Relaxed surfaces of IrGa2O6 (P42/mnm)

Miller indices refer to the conventional cell with roughly a = 4.5 Å, c = 9.1 Å. A slab's termination, or an adsorbate's site, needn't be the most stable one. Unless it was free, the lattice is the bulk crystal's, which may come from another functional.

A (110) slab (16 Ga, 8 Ir and 48 O atoms), relaxed in r2SCAN:
72
Lattice="6.3431 0 0 0 9.1494 0 0 0 27.5856" pbc="T T F"
O 3.172 4.575 7.152
O 0 1.48 7.776
O 0 7.67 7.776
Ir 0 0 8.851
O 1.971 0 8.857
O 4.372 0 8.857
O 1.928 3.02 8.903
O 4.415 3.02 8.903
Ir 3.172 4.575 8.865
O 1.928 6.13 8.903
O 4.415 6.13 8.903
Ga 3.172 1.496 9.167
Ga 0 2.921 9.235
Ga 0 6.228 9.235
Ga 3.172 7.653 9.167
O 0 4.575 10.169
O 0 1.397 10.29
O 0 7.752 10.29
O 3.172 4.575 10.759
O 3.172 1.514 11.03
O 3.172 7.636 11.03
O 1.237 3.076 12.146
O 5.106 3.076 12.146
O 1.237 6.073 12.146
O 5.106 6.073 12.146
O 1.303 0 12.245
O 5.04 0 12.245
Ga 0 1.535 12.199
Ga 3.172 3.061 12.222
Ir 0 4.575 12.196
Ga 3.172 6.088 12.222
Ga 0 7.615 12.199
Ir 3.172 0 12.262
O 3.172 1.521 13.468
O 3.172 4.575 13.479
O 3.172 7.628 13.468
O 0 1.521 14.118
O 0 4.575 14.107
O 0 7.628 14.118
Ir 0 0 15.324
O 1.868 0 15.341
O 4.475 0 15.341
Ga 3.172 1.535 15.386
Ga 0 3.061 15.364
O 1.934 3.076 15.44
O 4.409 3.076 15.44
Ir 3.172 4.575 15.39
Ga 0 6.088 15.364
O 1.934 6.073 15.44
O 4.409 6.073 15.44
Ga 3.172 7.615 15.386
O 0 1.514 16.556
O 0 7.636 16.556
O 0 4.575 16.827
O 3.172 1.397 17.296
O 3.172 7.752 17.296
O 3.172 4.575 17.416
Ga 0 1.496 18.419
Ga 3.172 2.921 18.351
Ga 3.172 6.228 18.351
Ga 0 7.653 18.419
O 1.2 0 18.729
Ir 3.172 0 18.735
O 5.143 0 18.729
O 1.243 3.02 18.683
O 5.1 3.02 18.683
Ir 0 4.575 18.721
O 1.243 6.13 18.683
O 5.1 6.13 18.683
O 3.172 1.48 19.809
O 3.172 7.669 19.809
O 0 4.575 20.433
